Relaxed crystal structures

SnO (Pmn21), relaxed in r2SCAN+rVV10:
{"group": "Pmn2_1", "cell": {"a": 3.303, "b": 5.757, "c": 4}, "sites": [["Sn", "2a", 0, 0.2295, 0], ["O", "2a", 0, 0.8935, 0.2154]]}

SnO2 (I41/amd), relaxed in r2SCAN+rVV10:
{"group": "I4_1/amd", "origin": 1, "cell": {"a": 3.992, "c": 10.165}, "sites": [["Sn", "4a", 0, 0, 0], ["O", "8e", 0, 0, 0.2042]]}

SnO2 (Pnma), relaxed in r2SCAN+rVV10:
{"group": "Pbnm", "cell": {"a": 4.847, "b": 9.935, "c": 3.192}, "sites": [["Sn", "4c", 0.0779, 0.1338, 0.25], ["O", "4c", 0.0977, 0.763, 0.25], ["O", "4c", 0.7791, 0.9795, 0.25]]}

Sn2O3 (Pmn21), relaxed in r2SCAN+rVV10:
{"group": "Pmn2_1", "cell": {"a": 3.234, "b": 9.72, "c": 4.766}, "sites": [["Sn", "2a", 0, 0.1206, 0], ["Sn", "2a", 0, 0.6319, 0.0052], ["O", "2a", 0, 0.9771, 0.3134], ["O", "2a", 0, 0.2658, 0.6872], ["O", "2a", 0, 0.7783, 0.6824]]}

SnO2 (C2/m), no spin, relaxed in r2SCAN+rVV10:
{"group": "C2/m", "cell": {"a": 12.987, "b": 3.958, "c": 6.803, "beta": 107.1}, "sites": [["Sn", "4i", 0.194, 0, 0.2903], ["Sn", "4i", 0.1016, 0, 0.7112], ["O", "4i", 0.1191, 0, 0.0027], ["O", "4i", 0.2617, 0, 0.6428], ["O", "4i", 0.0619, 0, 0.3878], ["O", "4i", 0.3544, 0, 0.2908]]}

Sn4O7 (Pm), no spin, relaxed in r2SCAN+rVV10:
{"group": "Pm", "cell": {"a": 9.499, "b": 3.174, "c": 4.747, "beta": 87.47}, "sites": [["Sn", "1a", 0, 0, 0], ["Sn", "1b", 0.2594, 0.5, 0.4847], ["Sn", "1a", 0.5106, 0, -0.0356], ["Sn", "1b", 0.7651, 0.5, 0.4486], ["O", "1a", 0.1666, 0, 0.2924], ["O", "1b", 0.1018, 0.5, 0.8003], ["O", "1a", 0.3571, 0, 0.6762], ["O", "1b", 0.4182, 0.5, 0.1736], ["O", "1a", 0.6686, 0, 0.2516], ["O", "1b", 0.6105, 0.5, 0.7609], ["O", "1a", 0.8633, 0, 0.6342]]}

Sn2O3 (Pmn21), relaxed in LDA:
{"group": "Pmn2_1", "cell": {"a": 3.223, "b": 9.561, "c": 4.738}, "sites": [["Sn", "2a", 0, 0.1222, 0], ["Sn", "2a", 0, 0.6273, 0.0051], ["O", "2a", 0, 0.977, 0.3143], ["O", "2a", 0, 0.2689, 0.6861], ["O", "2a", 0, 0.7749, 0.6809]]}

SnO2 (C2/m), relaxed in LDA:
{"group": "C2/m", "cell": {"a": 17.171, "b": 3.185, "c": 4.777, "beta": 120.57}, "sites": [["Sn", "2a", 0, 0, 0], ["Sn", "4i", 0.3419, 0, 0.2131], ["O", "4i", 0.9049, 0, 0.1346], ["O", "4i", 0.4358, 0, 0.696], ["O", "4i", 0.2281, 0, 0.7432]]}

SnO2 (P2/m), relaxed in LDA:
{"group": "P2/m", "cell": {"a": 10.46, "b": 3.187, "c": 4.751, "beta": 108.1}, "sites": [["Sn", "1a", 0, 0, 0], ["Sn", "1d", 0.5, 0, 0], ["Sn", "2n", 0.2657, 0.5, 0.3406], ["O", "2n", 0.1144, 0.5, 0.9318], ["O", "2m", 0.152, 0, 0.4101], ["O", "2m", 0.3671, 0, 0.2334], ["O", "2n", 0.3977, 0.5, 0.7575]]}

SnO2 (C2/m), relaxed in r2SCAN+rVV10:
{"group": "C2/m", "cell": {"a": 17.203, "b": 3.195, "c": 4.793, "beta": 120.39}, "sites": [["Sn", "2a", 0, 0, 0], ["Sn", "4i", 0.3417, 0, 0.2146], ["O", "4i", 0.905, 0, 0.1358], ["O", "4i", 0.4356, 0, 0.6961], ["O", "4i", 0.2289, 0, 0.7439]]}
